Relaxed point defects in Sr3Sc2Zn2As2O5 (I4/mmm)

Each is one defect in a periodic cell, named by the atoms that it adds and removes. Nearby atoms may have rearranged, and its site needn't be the most stable one. Unless it was free, the lattice is the bulk crystal's, which may come from another functional.

One interstitial As atom (As19O45Sc18Sr27Zn18, charge +2, atomic moments summing to 0.6 μB), loosely relaxed in r2SCAN:
127
Lattice="12.3471 0 0 0 12.3471 0 6.1735 6.1735 13.6339" pbc="T T T"
O 12.096 0.038 0.006
Sr 10.256 6.166 0.044
Sr 10.307 10.3 0.038
Sr 6.155 10.245 0.053
O 4.197 2.047 1.94
Sc 12.295 4.135 1.931
Sc 4.194 4.184 1.867
Sc 4.132 12.275 1.908
Sc 8.207 4.117 1.96
O 2.084 4.186 1.959
Sc 4.126 8.238 1.951
Sc 8.23 8.23 1.962
Sc 12.317 8.202 1.959
Sc 8.25 12.318 1.965
Sc 12.321 12.341 1.952
O 2.044 8.22 2.139
O 8.227 2.042 2.161
O 12.336 2.078 2.226
O 10.259 4.129 2.225
O 4.15 6.197 2.228
O 8.215 6.176 2.185
O 6.181 8.255 2.192
O 12.312 10.271 2.155
O 2.051 12.329 2.175
O 6.183 12.293 2.179
O 12.34 6.16 2.331
O 10.276 8.204 2.259
O 8.248 10.275 2.252
O 6.183 4.106 2.355
O 4.106 10.268 2.352
O 10.291 12.348 2.352
Sr 2.197 2.161 3.309
Sr 6.174 2.024 3.656
Sr 10.273 2.07 3.71
Sr 2.076 6.177 3.659
Sr 6.178 6.19 3.712
Sr 10.254 6.179 3.725
Sr 10.25 10.238 3.699
Sr 2.037 10.268 3.679
Sr 6.189 10.27 3.727
As 4.088 4.1 5.273
As 8.185 4.128 5.275
As 12.274 4.261 5.342
As 4.121 8.189 5.28
As 8.223 8.228 5.297
As 12.338 8.225 5.312
As 4.212 12.294 5.321
As 8.21 12.338 5.307
As 12.11 11.998 5.403
As 13.565 13.752 5.858
Zn 4.24 14.415 6.749
Zn 6.16 4.131 6.804
Zn 10.096 4.275 6.831
Zn 14.425 4.264 6.761
Zn 4.135 6.177 6.814
Zn 8.182 6.211 6.825
Zn 6.198 8.2 6.827
Zn 10.251 8.232 6.828
Zn 14.427 8.162 6.775
Zn 4.247 10.135 6.815
Zn 8.232 10.262 6.827
Zn 8.144 14.423 6.762
Zn 12.307 6.266 6.88
Zn 6.233 12.308 6.867
Zn 10.144 12.327 6.93
Zn 12.349 10.097 6.999
Zn 14.793 11.984 6.996
Zn 11.95 14.931 7.115
As 14.335 14.332 8.192
As 6.168 6.164 8.348
As 6.16 14.407 8.343
As 10.247 6.212 8.385
As 14.397 6.175 8.353
As 14.428 10.137 8.411
As 6.203 10.248 8.376
As 10.245 10.246 8.409
As 10.1 14.388 8.409
Sr 16.467 8.206 9.932
Sr 12.333 12.344 9.887
Sr 16.461 12.313 9.92
Sr 8.164 16.462 9.945
Sr 12.328 16.483 9.947
Sr 16.478 16.469 9.89
Sr 8.22 8.219 9.954
Sr 12.33 8.168 9.971
Sr 8.211 12.324 9.96
O 12.351 10.258 11.245
O 16.457 6.174 11.312
O 6.167 12.329 11.31
O 16.434 14.383 11.262
O 10.236 16.441 11.26
O 14.416 16.436 11.273
O 16.431 10.271 11.394
O 14.375 12.346 11.385
O 10.293 12.359 11.363
O 12.348 14.41 11.377
O 12.346 6.132 11.463
O 8.202 6.185 11.508
O 6.182 8.233 11.49
O 14.395 8.199 11.497
O 8.199 14.392 11.507
O 6.137 16.441 11.483
O 10.268 8.205 11.604
O 8.234 10.27 11.599
Sc 10.331 10.32 11.646
Sc 14.38 10.28 11.64
Sc 10.284 14.407 11.644
Sc 10.287 6.106 11.677
Sc 14.417 6.129 11.663
Sc 6.131 6.151 11.685
Sc 6.121 10.298 11.665
Sc 6.124 14.373 11.656
Sc 14.406 14.406 11.653
Sr 8.239 8.228 13.402
Sr 16.407 8.115 13.597
Sr 12.327 8.348 13.615
O 14.22 10.343 13.618
O 10.668 10.432 13.581
O 18.382 10.506 13.62
Sr 8.06 12.301 13.615
Sr 12.418 12.368 13.591
O 18.366 14.191 13.625
O 14.454 14.441 13.615
O 10.357 14.603 13.616
Sr 8.323 16.381 13.599
O 10.276 18.143 13.615
O 14.62 18.387 13.63

One interstitial As atom (As19O45Sc18Sr27Zn18, charge -2, atomic moments summing to 0.7 μB), loosely relaxed in r2SCAN:
127
Lattice="12.3471 0 0 0 12.3471 0 6.1735 6.1735 13.6339" pbc="T T T"
O 4.115 0.242 -0.001
O 0.012 0.277 0
O 8.22 0.276 0
Sr 2.093 2.059 0.007
Sr 6.138 2.058 0.007
Sr 10.287 2.059 0.009
O 0.012 3.84 0
O 8.219 3.841 0
O 4.115 3.874 0
Sr 2.18 6.204 0.003
Sr 6.046 6.206 0
O 0.947 8.232 -0.001
O 4.116 8.232 -0.001
O 7.286 8.231 0
As 10.29 8.227 0.001
Sc 8.251 8.232 1.779
Sc 12.328 8.232 1.778
Sc 4.115 4.076 1.984
Sc 8.179 4.066 1.999
Sc 12.398 4.066 1.998
Sc 4.115 8.232 2.008
Sc 4.116 12.386 1.983
Sc 8.179 12.396 1.998
Sc 12.399 12.398 1.998
O 10.289 4.043 2.145
O 4.115 6.149 2.101
O 8.214 6.141 2.138
O 12.368 6.141 2.136
O 4.116 10.314 2.102
O 8.213 10.322 2.141
O 12.369 10.323 2.138
O 10.289 12.422 2.145
O 2.073 4.083 2.245
O 6.157 4.083 2.247
O 2.074 12.381 2.247
O 6.157 12.38 2.247
O 4.116 2.058 2.37
O 8.199 2.058 2.418
O 12.379 2.058 2.42
O 2.086 8.231 2.442
O 6.145 8.231 2.441
O 10.291 8.232 2.61
Sr 2.027 6.186 3.708
Sr 6.203 6.186 3.708
Sr 10.289 6.165 3.678
Sr 2.029 10.278 3.708
Sr 6.202 10.277 3.708
Sr 10.29 10.3 3.678
Sr 2.079 2.058 3.802
Sr 6.15 2.057 3.802
Sr 10.289 2.058 3.759
As 8.236 4.136 5.281
As 12.341 4.137 5.281
As 4.114 4.15 5.281
As 4.113 8.231 5.337
As 4.116 12.314 5.281
As 8.24 12.32 5.28
As 12.338 12.323 5.282
As 8.225 8.232 5.363
As 12.353 8.232 5.361
Zn 6.172 4.123 6.8
Zn 10.289 4.122 6.799
Zn 14.405 4.124 6.8
Zn 4.115 6.166 6.832
Zn 8.231 6.163 6.831
Zn 12.346 6.164 6.83
Zn 6.174 8.233 6.843
Zn 10.288 8.232 6.833
Zn 14.4 8.233 6.842
Zn 4.117 10.296 6.833
Zn 8.232 10.297 6.834
Zn 12.345 10.297 6.835
Zn 6.173 12.341 6.797
Zn 10.288 12.342 6.799
Zn 14.404 12.34 6.798
Zn 4.117 14.405 6.8
Zn 8.227 14.402 6.791
Zn 12.351 14.404 6.792
As 6.168 6.15 8.346
As 10.289 6.14 8.349
As 14.41 6.151 8.348
As 6.169 10.319 8.349
As 14.411 10.316 8.35
As 6.179 14.404 8.275
As 10.289 14.406 8.295
As 14.4 14.405 8.272
As 10.285 10.325 8.352
Sr 8.253 8.233 9.833
Sr 12.324 8.233 9.832
Sr 16.462 8.231 9.873
Sr 8.2 12.358 9.926
Sr 12.375 12.359 9.925
Sr 8.2 16.451 9.925
Sr 12.376 16.452 9.924
Sr 16.461 12.336 9.957
Sr 16.463 16.473 9.958
O 16.462 14.405 11.024
O 6.205 8.232 11.209
O 14.372 8.232 11.211
O 8.258 14.406 11.191
O 12.318 14.406 11.193
O 10.289 8.232 11.259
O 8.247 6.205 11.386
O 12.33 6.205 11.387
O 8.247 10.258 11.385
O 12.33 10.258 11.385
O 16.462 6.247 11.486
O 16.462 10.216 11.485
O 6.191 12.315 11.498
O 10.287 12.323 11.533
O 14.383 12.315 11.496
O 6.191 16.497 11.499
O 10.287 16.488 11.534
O 14.382 16.496 11.497
Sc 6.225 6.226 11.634
Sc 10.288 6.215 11.649
Sc 14.353 6.226 11.635
Sc 6.225 10.238 11.635
Sc 14.352 10.239 11.636
Sc 10.287 14.405 11.623
Sc 10.288 10.249 11.65
Sc 6.152 14.406 11.855
Sc 14.426 14.406 11.855
Sr 16.463 11.619 13.631
Sr 8.354 16.433 13.627
Sr 12.221 16.431 13.624
Sr 16.464 17.188 13.632

One interstitial Sr atom (As18O45Sc18Sr28Zn18, charge +2), relaxed in r2SCAN:
127
Lattice="12.3471 0 0 0 12.3471 0 6.1735 6.1735 13.6339" pbc="T T T"
O 4.122 0.033 0
O 0.026 0.448 0
O 8.193 0.441 0.001
Sr 6.053 2.04 0.004
Sr 10.299 2.419 0.007
O 0.059 4.116 0
O 4.118 4.058 0.001
O 8.168 4.119 0.001
Sr 2.136 6.081 0
Sr 6.104 6.077 0.004
O 0.069 7.785 0.001
O 8.173 7.783 0.002
O 4.097 8.328 0.001
Sr 10.296 8.949 0.002
Sr 6.382 10.208 0.004
O 8.413 10.272 1.774
O 12.162 10.272 1.77
Sc 4.115 4.093 1.987
Sc 8.161 4.095 2.024
O 10.287 4.101 2.028
Sc 12.414 4.098 2.023
Sc 8.172 8.088 2.021
Sc 12.409 8.087 2.023
Sc 4.114 8.26 1.967
Sc 4.115 12.294 1.971
Sc 8.168 12.456 2.013
Sc 12.408 12.455 2.01
O 4.116 6.183 2.148
O 4.116 2.021 2.209
O 2.09 4.103 2.246
O 6.139 4.102 2.25
O 10.29 8.057 2.233
O 6.179 8.277 2.243
O 10.287 12.481 2.235
O 2.05 8.276 2.258
O 2.05 12.292 2.251
O 6.179 12.291 2.255
O 8.177 2.089 2.414
O 12.398 2.09 2.409
O 8.173 6.109 2.409
O 12.404 6.11 2.414
O 4.115 10.281 2.376
Sr 10.289 10.276 3.561
Sr 2.11 2.051 3.788
Sr 6.117 2.052 3.793
Sr 10.288 2.084 3.777
Sr 2.118 6.148 3.778
Sr 6.112 6.149 3.776
Sr 10.288 6.105 3.777
Sr 2.09 10.282 3.781
Sr 6.139 10.281 3.78
As 4.113 4.097 5.335
As 8.215 4.101 5.314
As 12.362 4.099 5.313
As 4.115 8.201 5.343
As 8.221 8.237 5.258
As 12.354 8.237 5.259
As 8.222 12.311 5.267
As 12.352 12.317 5.266
As 4.115 12.35 5.345
Zn 10.287 8.23 6.748
Zn 10.288 4.103 6.804
Zn 8.219 6.158 6.796
Zn 12.361 6.157 6.794
Zn 6.183 8.217 6.835
Zn 14.391 8.219 6.833
Zn 4.116 10.276 6.831
Zn 8.238 10.274 6.78
Zn 12.338 10.276 6.78
Zn 6.184 12.33 6.841
Zn 10.288 12.321 6.756
Zn 14.392 12.332 6.837
Zn 8.22 14.39 6.802
Zn 12.361 14.392 6.804
Zn 6.164 4.1 6.853
Zn 14.412 4.101 6.855
Zn 4.115 6.141 6.879
Zn 4.118 14.404 6.886
As 10.289 6.176 8.287
As 6.189 10.273 8.323
As 10.286 10.276 8.296
As 14.39 10.274 8.32
As 10.289 14.375 8.294
As 6.183 6.138 8.367
As 14.396 6.141 8.367
As 6.184 14.409 8.376
As 14.399 14.409 8.376
Sr 8.283 8.224 9.847
Sr 12.294 8.226 9.844
Sr 16.463 8.257 9.856
Sr 8.292 12.321 9.854
Sr 12.288 12.322 9.856
Sr 16.462 12.279 9.854
Sr 8.264 16.452 9.854
Sr 12.315 16.45 9.856
Sr 16.463 16.449 10.079
O 6.225 8.262 11.223
O 14.352 8.262 11.219
O 6.23 12.283 11.223
O 14.349 12.283 11.229
O 10.289 16.453 11.259
O 8.224 6.116 11.385
O 12.353 6.116 11.377
O 16.462 6.306 11.396
O 10.288 8.193 11.423
O 8.265 10.278 11.389
O 12.313 10.279 11.383
O 16.465 14.226 11.406
O 8.225 14.448 11.381
O 12.354 14.446 11.393
O 10.288 12.355 11.488
Sc 6.234 6.281 11.623
Sc 14.341 6.283 11.621
Sc 6.243 10.27 11.61
Sc 10.29 10.265 11.648
Sc 14.335 10.267 11.611
O 16.463 10.274 11.607
Sc 6.235 14.261 11.613
Sc 14.346 14.262 11.617
Sc 10.289 6.12 11.663
Sc 10.289 14.433 11.669
O 5.989 16.444 11.867
O 14.585 16.445 11.864
Sr 8.343 8.217 13.63
Sr 16.454 11.946 13.63
Sr 8.026 16.369 13.63
Sr 16.458 17.764 13.632

One interstitial Zn atom (As18O45Sc18Sr27Zn19, charge +2), relaxed in r2SCAN:
127
Lattice="12.3471 0 0 0 12.3471 0 6.1735 6.1735 13.6339" pbc="T T T"
O 4.109 8.228 0.009
O 8.633 8.233 0.048
O 11.951 8.23 0.047
Sc 4.116 4.131 1.947
Sc 8.156 4.059 1.886
Sc 12.422 4.061 1.885
Sc 4.115 12.331 1.947
Sc 8.156 12.402 1.883
Sc 12.423 12.402 1.883
O 10.288 3.974 1.955
Sc 4.115 8.23 1.97
Sc 8.284 8.231 1.988
Sc 12.295 8.231 1.988
O 10.289 12.487 1.953
O 4.115 2.058 2.074
O 2 8.23 2.146
O 6.23 8.23 2.139
O 8.285 6.14 2.151
O 12.291 6.14 2.154
O 8.283 10.323 2.157
O 12.294 10.323 2.152
O 8.174 2.056 2.308
O 12.403 2.058 2.306
O 2.082 4.141 2.268
O 6.149 4.141 2.272
O 4.116 6.195 2.265
O 4.116 10.266 2.261
O 2.082 12.32 2.272
O 6.148 12.32 2.271
O 10.289 8.23 2.807
Sr 10.288 5.775 3.541
Sr 10.29 10.686 3.537
Sr 2.087 2.058 3.712
Sr 6.142 2.057 3.713
Sr 10.29 2.06 3.657
Sr 2.044 6.167 3.695
Sr 6.186 6.166 3.695
Sr 2.045 10.294 3.695
Sr 6.185 10.295 3.695
Zn 10.294 8.232 4.754
As 4.116 4.1 5.285
As 8.23 4.108 5.304
As 12.349 4.112 5.303
As 4.116 8.229 5.321
As 4.114 12.36 5.286
As 8.23 12.355 5.301
As 12.349 12.357 5.303
As 8.073 8.233 5.411
As 12.512 8.234 5.413
Zn 6.157 4.092 6.802
Zn 10.29 4.072 6.794
Zn 14.424 4.094 6.797
Zn 4.12 6.119 6.799
Zn 4.116 10.342 6.801
Zn 6.155 12.368 6.8
Zn 10.29 12.389 6.792
Zn 14.422 12.368 6.803
Zn 4.117 14.403 6.824
Zn 8.227 14.402 6.817
Zn 12.356 14.408 6.815
Zn 8.222 6.109 6.865
Zn 12.357 6.11 6.87
Zn 8.222 10.358 6.865
Zn 12.36 10.358 6.87
Zn 6.009 8.233 7.007
Zn 14.573 8.233 7.009
Zn 10.291 8.227 7.215
As 6.182 14.404 8.331
As 10.29 14.403 8.346
As 14.399 14.406 8.33
As 6.16 6.139 8.355
As 10.29 6.108 8.383
As 14.422 6.138 8.355
As 6.159 10.326 8.356
As 10.29 10.349 8.381
As 14.422 10.325 8.359
Sr 8.239 8.232 9.884
Sr 12.34 8.231 9.883
Sr 16.462 8.23 9.948
Sr 16.462 12.348 9.9
Sr 8.207 12.388 9.927
Sr 12.373 12.389 9.928
Sr 8.206 16.42 9.927
Sr 12.373 16.421 9.928
Sr 16.463 16.463 9.898
O 8.251 6.157 11.305
O 12.328 6.157 11.306
O 6.202 8.231 11.286
O 14.375 8.231 11.289
O 8.251 10.306 11.31
O 12.328 10.306 11.306
O 16.464 14.407 11.252
O 10.289 12.376 11.361
O 10.288 16.433 11.364
O 10.288 8.231 11.531
O 6.143 12.342 11.479
O 14.434 12.342 11.482
O 8.194 14.405 11.549
O 6.143 16.467 11.481
O 14.435 16.467 11.479
Sc 10.289 6.144 11.606
Sc 6.208 6.194 11.624
Sc 14.371 6.193 11.626
O 16.463 6.2 11.562
Sc 6.207 10.269 11.625
Sc 10.29 10.318 11.606
Sc 14.371 10.268 11.627
O 16.463 10.262 11.56
O 12.384 14.405 11.553
Sc 6.124 14.404 11.717
Sc 10.29 14.404 11.673
Sc 14.455 14.405 11.718
Sr 8.283 8.231 13.53
Sr 12.297 8.23 13.528
Sr 16.465 12.314 13.481
Sr 16.465 16.495 13.481
O 6.433 6.331 13.579
O 14.138 6.323 13.58
Sr 16.472 8.231 13.599
O 6.428 10.132 13.58
O 14.142 10.135 13.581
O 10.29 10.473 13.599
Sr 8.298 12.315 13.599
Sr 12.286 12.313 13.605
Sr 8.298 16.493 13.601
Sr 12.285 16.495 13.607
O 10.288 18.339 13.599

One interstitial Sc atom (As18O45Sc19Sr27Zn18, charge +3), loosely relaxed in r2SCAN:
127
Lattice="12.3471 0 0 0 12.3471 0 6.1735 6.1735 13.6339" pbc="T T T"
O 8.176 3.92 0.014
O 3.881 8.209 0.008
O 8.456 12.066 0.016
O 8.785 8.784 0.192
Sc 10.052 10.104 1.633
Sc 12.302 4.071 1.945
Sc 4.056 12.306 1.948
Sc 12.309 12.321 1.885
Sc 4.078 4.089 1.979
Sc 8.228 4.063 1.974
Sc 4.05 8.232 1.967
Sc 12.351 8.182 1.958
Sc 8.176 12.363 1.982
O 8.226 6.161 2.106
O 12.241 6.159 2.124
Sc 8.141 8.145 2.052
O 6.153 8.242 2.078
O 6.15 12.25 2.099
O 4.078 2.021 2.166
O 12.264 1.994 2.172
O 2.014 4.084 2.17
O 6.151 4.082 2.221
O 4.078 6.161 2.215
O 12.096 10.249 2.21
O 1.979 12.28 2.187
O 8.22 1.994 2.259
O 10.258 4.069 2.253
O 1.983 8.228 2.273
O 4.064 10.265 2.262
O 10.242 12.106 2.307
O 10.25 8.341 2.542
O 8.309 10.257 2.562
Sr 2.007 2.019 3.695
Sr 6.127 2.028 3.717
Sr 10.276 2.007 3.739
Sr 2.017 6.136 3.715
Sr 6.112 6.119 3.723
Sr 1.997 10.281 3.735
Sr 10.276 6.123 3.754
Sr 6.108 10.281 3.763
Sr 10.282 10.289 4.431
As 4.085 4.093 5.291
As 8.226 4.096 5.296
As 12.321 4.097 5.273
As 4.091 8.23 5.295
As 8.18 8.182 5.347
As 4.091 12.325 5.276
As 12.348 12.348 5.343
As 12.356 8.206 5.353
As 8.196 12.36 5.357
Zn 6.174 4.104 6.78
Zn 10.289 4.101 6.81
Zn 14.363 4.107 6.777
Zn 8.228 6.137 6.836
Zn 12.351 6.136 6.828
Zn 4.104 6.179 6.781
Zn 6.133 8.227 6.837
Zn 14.4 8.227 6.836
Zn 4.097 10.288 6.812
Zn 6.131 12.35 6.833
Zn 14.407 12.353 6.828
Zn 4.106 14.367 6.777
Zn 8.228 14.406 6.838
Zn 12.356 14.413 6.825
Zn 10.293 8.15 6.893
Zn 8.149 10.29 6.891
Zn 12.414 10.293 6.916
Zn 10.296 12.414 6.912
As 6.177 6.175 8.312
As 14.392 6.175 8.318
As 10.291 10.288 8.333
As 6.174 14.393 8.319
As 14.394 14.393 8.321
As 10.316 6.137 8.367
As 6.136 10.307 8.367
As 14.426 10.315 8.383
As 10.324 14.426 8.379
Sr 16.444 16.446 9.567
Sr 16.446 8.251 9.847
Sr 8.267 16.45 9.834
Sr 12.379 8.233 9.921
Sr 8.271 8.263 9.859
Sr 8.251 12.364 9.895
Sr 16.44 12.385 9.918
Sr 12.394 16.443 9.934
Sr 12.408 12.405 9.992
O 16.49 6.189 11.239
O 6.222 16.482 11.247
O 8.258 6.204 11.335
O 6.198 8.255 11.336
O 16.483 14.48 11.27
O 14.497 16.473 11.265
O 10.334 8.24 11.443
O 14.419 8.218 11.439
O 8.247 10.325 11.436
O 12.37 10.322 11.42
O 16.46 10.291 11.435
O 10.333 12.365 11.43
O 8.236 14.402 11.388
O 10.29 16.459 11.426
O 12.375 6.132 11.528
Sc 6.237 6.235 11.487
O 6.146 12.357 11.467
Sc 10.295 6.177 11.627
Sc 6.184 10.29 11.613
Sc 10.298 10.294 11.617
Sc 6.205 14.399 11.596
Sc 14.422 6.181 11.65
Sc 14.419 10.293 11.69
O 14.458 12.411 11.698
Sc 10.298 14.418 11.685
O 12.415 14.463 11.712
Sc 14.485 14.482 11.845
Sr 16.645 16.6 12.662
O 18.459 6.138 13.519
Sr 16.501 8.309 13.5
Sr 16.613 12.288 13.547
Sr 8.287 16.479 13.499
Sr 8.207 8.191 13.583
Sr 12.274 8.364 13.586
O 18.426 10.206 13.6
O 10.347 10.336 13.618
Sr 12.231 12.212 13.625
Sr 8.343 12.292 13.561
O 18.326 14.525 13.606
Sr 12.279 16.587 13.591
O 10.161 18.427 13.608

O in place of one As atom (As17O46Sc18Sr27Zn18, charge +1), loosely relaxed in r2SCAN:
126
Lattice="12.3471 0 0 0 12.3471 0 6.1735 6.1735 13.6339" pbc="T T T"
Sr 6.172 2.061 0.033
Sr 2.06 6.17 0.026
Sr 6.175 6.166 0.02
Sr 10.279 6.164 0.024
Sr 6.177 10.276 0.023
Sc 12.345 12.345 1.926
Sc 4.11 4.107 1.963
Sc 8.238 4.107 1.964
Sc 12.347 4.07 1.966
Sc 4.108 8.238 1.965
Sc 8.237 8.238 1.964
Sc 12.348 8.273 1.965
Sc 4.072 12.346 1.964
Sc 8.275 12.345 1.964
O 12.348 6.172 2.11
O 6.173 12.343 2.11
O 4.121 2.053 2.225
O 8.228 2.054 2.224
O 2.055 4.124 2.223
O 6.174 4.113 2.188
O 10.293 4.125 2.225
O 4.11 6.173 2.183
O 8.241 6.173 2.187
O 2.054 8.225 2.23
O 6.172 8.238 2.186
O 10.293 8.223 2.223
O 4.121 10.294 2.228
O 8.225 10.292 2.231
O 12.346 2.028 2.376
O 12.347 10.318 2.377
O 2.027 12.346 2.376
O 10.319 12.344 2.382
Sr 6.174 2.041 3.695
Sr 2.076 2.08 3.722
Sr 10.271 2.077 3.722
Sr 2.039 6.176 3.703
Sr 6.173 6.177 3.695
Sr 10.31 6.175 3.705
Sr 2.077 10.268 3.726
Sr 6.172 10.303 3.704
Sr 10.27 10.268 3.725
As 4.117 4.12 5.281
As 8.227 4.122 5.28
As 12.349 4.06 5.302
As 4.12 8.228 5.282
As 8.227 8.228 5.283
As 12.345 8.299 5.309
As 4.061 12.347 5.303
As 8.294 12.343 5.31
O 12.351 12.348 6.06
Zn 6.173 4.121 6.793
Zn 10.284 4.125 6.801
Zn 14.411 4.127 6.805
Zn 4.121 6.175 6.793
Zn 8.226 6.173 6.794
Zn 12.347 6.174 6.845
Zn 6.171 8.227 6.793
Zn 10.282 8.22 6.806
Zn 14.409 8.221 6.802
Zn 4.124 10.284 6.801
Zn 8.221 10.281 6.807
Zn 6.172 12.346 6.847
Zn 4.126 14.41 6.803
Zn 8.222 14.409 6.802
Zn 12.347 10.351 6.858
Zn 10.352 12.345 6.856
Zn 14.343 12.347 6.857
Zn 12.349 14.345 6.857
As 6.174 6.172 8.305
As 10.293 6.169 8.33
As 14.401 6.174 8.327
As 6.17 10.293 8.328
As 10.293 10.289 8.323
As 14.402 10.29 8.316
As 6.173 14.403 8.328
As 10.293 14.402 8.316
As 14.404 14.402 8.32
Sr 8.227 8.229 9.868
Sr 12.346 8.219 9.933
Sr 16.467 8.226 9.862
Sr 8.221 12.342 9.935
Sr 12.345 12.343 9.917
Sr 16.473 12.346 9.932
Sr 8.224 16.469 9.865
Sr 12.35 16.476 9.933
Sr 16.467 16.467 9.861
O 8.225 6.175 11.348
O 16.468 6.173 11.341
O 6.171 8.226 11.346
O 6.171 16.468 11.346
O 10.271 8.229 11.405
O 14.423 8.229 11.405
O 8.23 10.27 11.409
O 12.347 10.285 11.406
O 16.464 10.271 11.404
O 10.287 12.346 11.41
O 14.406 12.347 11.405
O 8.23 14.424 11.398
O 12.346 14.409 11.405
O 16.464 14.424 11.407
O 10.27 16.464 11.402
O 14.424 16.463 11.404
O 12.348 6.175 11.502
O 6.173 12.347 11.495
Sc 6.173 6.173 11.612
Sc 10.291 10.29 11.639
Sc 14.402 10.291 11.641
Sc 10.291 14.402 11.641
Sc 14.402 14.402 11.641
Sc 10.273 6.173 11.651
Sc 14.422 6.172 11.652
Sc 6.174 10.272 11.652
Sc 6.174 14.421 11.654
Sr 8.269 8.261 13.512
Sr 16.432 8.262 13.512
Sr 8.269 16.421 13.508
Sr 16.43 16.425 13.506
O 6.164 6.18 13.601
O 10.118 6.176 13.626
O 14.579 6.17 13.626
O 6.172 10.126 13.628
O 10.265 10.259 13.618
O 14.431 10.268 13.619
O 10.258 14.44 13.62
O 14.427 14.438 13.619
O 6.181 14.573 13.628

O in place of one Sr atom (As18O46Sc18Sr26Zn18, charge -2), loosely relaxed in r2SCAN:
126
Lattice="12.3471 0 0 0 12.3471 0 6.1735 6.1735 13.6339" pbc="T T T"
O 4.138 0.241 0.022
Sr 2.014 2.04 0.014
Sr 6.173 2.131 0.002
O 3.935 3.736 0.009
Sr 10.225 6.182 0.012
O 12.172 8.205 0.015
O 8.628 8.443 0.013
Sr 6.073 10.206 0.004
O 3.931 8.342 0.07
Sc 4.096 4.059 1.94
Sc 8.289 4.061 1.929
Sc 8.295 8.257 1.939
Sc 12.353 4.102 1.96
O 8.288 6.16 2.047
Sc 4.114 8.228 1.988
Sc 12.322 8.219 1.989
Sc 8.24 12.336 1.961
Sc 12.367 12.333 1.961
Sc 4.13 12.381 1.989
O 6.193 4.061 2.052
O 4.093 6.14 2.135
O 6.207 8.253 2.113
O 12.365 2.039 2.233
O 12.352 6.157 2.219
O 4.131 10.31 2.214
O 12.346 10.28 2.224
O 6.186 12.347 2.241
O 10.307 12.324 2.204
O 2.071 12.356 2.232
O 8.248 2.026 2.308
O 2.054 4.084 2.263
O 10.318 4.092 2.317
O 2.039 8.212 2.252
O 8.257 10.293 2.294
O 4.128 2.05 2.414
O 10.307 8.223 2.406
Sr 6.201 6.147 3.528
Sr 2.061 2.049 3.747
Sr 10.311 2.029 3.713
Sr 6.196 2.05 3.729
Sr 2.059 6.15 3.704
Sr 10.303 6.152 3.717
Sr 2.063 10.285 3.69
Sr 6.193 10.289 3.701
Sr 10.303 10.289 3.742
As 8.181 4.169 5.194
As 4.143 4.116 5.295
As 12.392 4.132 5.258
As 4.141 8.211 5.262
As 8.233 8.201 5.295
As 12.363 8.236 5.333
As 4.113 12.332 5.333
As 8.236 12.313 5.278
As 12.37 12.324 5.293
Zn 10.281 4.195 6.655
Zn 8.132 14.426 6.675
Zn 12.556 14.397 6.744
Zn 6.187 4.122 6.804
Zn 14.442 4.103 6.839
Zn 4.133 6.167 6.79
Zn 8.223 6.155 6.804
Zn 12.382 6.159 6.815
Zn 6.182 8.21 6.792
Zn 10.295 8.195 6.834
Zn 14.437 8.228 6.825
Zn 8.241 10.249 6.838
Zn 4.118 10.263 6.827
Zn 10.313 12.109 6.768
Zn 6.189 12.308 6.816
Zn 4.134 14.399 6.839
Zn 12.385 10.29 6.887
Zn 14.399 12.31 6.886
As 10.34 14.333 7.84
As 6.193 6.149 8.331
As 10.303 6.08 8.321
As 14.423 6.151 8.326
As 6.193 10.27 8.328
As 6.242 14.387 8.328
As 10.314 10.227 8.366
As 14.42 10.272 8.365
As 14.44 14.377 8.364
O 10.204 14.601 9.62
Sr 8.242 8.208 9.875
Sr 12.38 8.224 9.917
Sr 16.484 8.205 9.881
Sr 16.464 12.315 9.915
Sr 16.478 16.447 9.883
Sr 8.342 12.398 9.998
Sr 12.282 16.343 9.993
Sr 8.323 16.379 9.982
O 10.299 8.214 11.213
O 16.48 14.39 11.225
O 14.448 8.188 11.307
O 16.499 10.247 11.296
O 8.242 10.267 11.305
O 14.418 16.447 11.29
O 8.255 6.149 11.392
O 12.353 6.144 11.358
O 16.485 6.143 11.41
O 6.193 8.205 11.379
O 6.194 12.333 11.372
O 6.199 16.442 11.407
Sc 14.404 6.141 11.626
Sc 6.203 6.15 11.635
Sc 6.2 10.28 11.624
O 8.198 14.398 11.608
Sc 10.309 6.213 11.685
Sc 10.3 10.239 11.69
Sc 14.433 10.26 11.668
Sc 6.14 14.384 11.673
Sc 10.338 14.355 11.706
Sc 14.449 14.396 11.702
O 10.291 16.498 11.682
O 12.371 10.141 11.807
O 10.195 12.298 11.85
O 14.555 12.324 11.82
O 12.392 14.501 11.897
Sr 12.38 12.308 13.281
Sr 16.508 8.203 13.527
Sr 8.316 16.377 13.545
O 6.182 6.191 13.617
O 14.687 10.007 13.627
O 18.493 10.195 13.611
Sr 8.316 12.468 13.62
Sr 16.491 16.527 13.628
O 14.45 18.494 13.612
